Relaxed structures from a DFT study of the aqueous cleavage of the Ge-Ge bond of GeHF2-GeH3 (a cluster model of germanium) by F⁻; 3 further explicit waters

They can include metastable forms and fragments. Learned potentials proposed many of the starting structures.

The reactants' complex (3 F, 2 Ge, 10 H and 3 O atoms, charge -1, singlet), relaxed in B3LYP-D4 in a continuum of water:
18
pbc="F F F"
F -0.629 -1.197 -1.691
Ge -0.783 -1.888 -0.036
F -1.669 -0.515 0.739
Ge 1.439 -2.078 0.966
F 0.341 2.731 -0.416
O 0.29 1.42 1.841
O -2.133 1.961 -0.798
O 1.29 0.95 -2.066
H -1.868 -2.963 -0.194
H 1.98 -3.452 0.552
H 1.241 -1.974 2.482
H 2.28 -0.929 0.403
H -0.384 0.746 1.658
H 0.341 1.94 0.992
H -1.203 2.29 -0.671
H -2.137 1.105 -0.341
H 0.942 1.641 -1.437
H 0.663 0.212 -1.982

The products' complex (3 F, 2 Ge, 10 H and 3 O atoms, charge -1, singlet), relaxed in B3LYP-D4 in a continuum of water:
18
pbc="F F F"
F 2.153 0.7 2.725
Ge 1.463 -0.538 1.512
F 0.791 -1.936 0.38
Ge 0.126 2.282 -1.242
F 1.878 -1.837 2.68
O -2.376 -0.775 0.322
O -0.744 -1.573 -1.767
O -0.171 0.127 1.777
H 2.474 -0.154 0.438
H -1.332 1.905 -0.935
H 0.795 2.848 0.022
H 0.153 3.347 -2.355
H -2.772 -1.579 0.691
H -1.926 -1.072 -0.505
H -0.442 -0.771 -2.221
H -0.082 -1.715 -1.05
H -0.883 -0.298 1.244
H 0.894 1.037 -1.714

An intermediate (3 F, 2 Ge, 10 H and 3 O atoms, charge -1, singlet), relaxed in B3LYP-D4 in a continuum of water:
18
pbc="F F F"
F -2.109 -0.361 1.201
Ge -1.44 -0.182 -0.641
F -0.911 -0.078 -2.513
Ge -0.41 1.961 -0.116
F -3.159 -0.054 -1.177
O 2.076 -0.575 0.558
O 1.745 -0.794 -2.236
O 0.137 -1.05 2.485
H -0.982 -1.644 -0.592
H -1.477 3.056 -0.315
H 0.066 1.982 1.346
H 0.776 2.232 -1.057
H 2.344 0.34 0.734
H 1.367 -0.756 1.223
H 1.81 -0.725 -1.258
H 0.823 -0.531 -2.435
H -0.739 -0.828 2.088
H 0.083 -1.992 2.705

An intermediate (3 F, 2 Ge, 10 H and 3 O atoms, charge -1, singlet), relaxed in B3LYP-D4 in a continuum of water:
18
pbc="F F F"
F 0.989 -2.918 0.583
Ge 0.665 -1.172 1.214
F 2.339 -1.121 2.036
Ge 0.133 1.237 1.485
F 1.509 -0.724 -0.484
O 0.837 1.199 -2.16
O -1.716 0.281 -1.917
O -1.186 -1.478 0.026
H -0.106 -1.822 2.423
H -1.216 1.657 0.851
H 0.025 1.579 2.996
H 1.207 2.188 0.897
H 0.974 2.047 -1.713
H 1.15 0.518 -1.513
H -2.291 0.974 -1.559
H -0.837 0.719 -2.053
H -1.101 -2.343 -0.407
H -1.376 -0.82 -0.705

An intermediate (3 F, 2 Ge, 10 H and 3 O atoms, charge -1, singlet), relaxed in B3LYP-D4 in a continuum of water:
18
pbc="F F F"
F -0.964 2.865 1.523
Ge -0.509 1.23 2.037
F -1.562 0.002 1.275
Ge 1.896 -1.729 -0.237
F -1.681 1.345 3.437
O -1.561 -1.072 -1.347
O 0.609 1.213 0.368
O -0.71 1.481 -1.896
H 0.709 0.87 2.867
H 3.193 -2.141 -1.072
H 2.025 -2.909 0.832
H 0.874 -2.53 -1.185
H 0.126 1.389 -0.503
H 1.098 0.323 0.227
H -1.634 -0.808 -0.411
H -0.742 -1.603 -1.372
H -1.049 0.551 -1.879
H -0.119 1.525 -2.664

A reactant or product on its own (3 F, 1 Ge and 1 H atoms, singlet), relaxed in B3LYP-D4 in a continuum of water:
5
pbc="F F F"
F -1.23 -1.153 -0.098
Ge -0.039 0.124 -0.067
F 0.32 0.279 1.636
F 1.392 -0.649 -0.704
H -0.443 1.4 -0.766
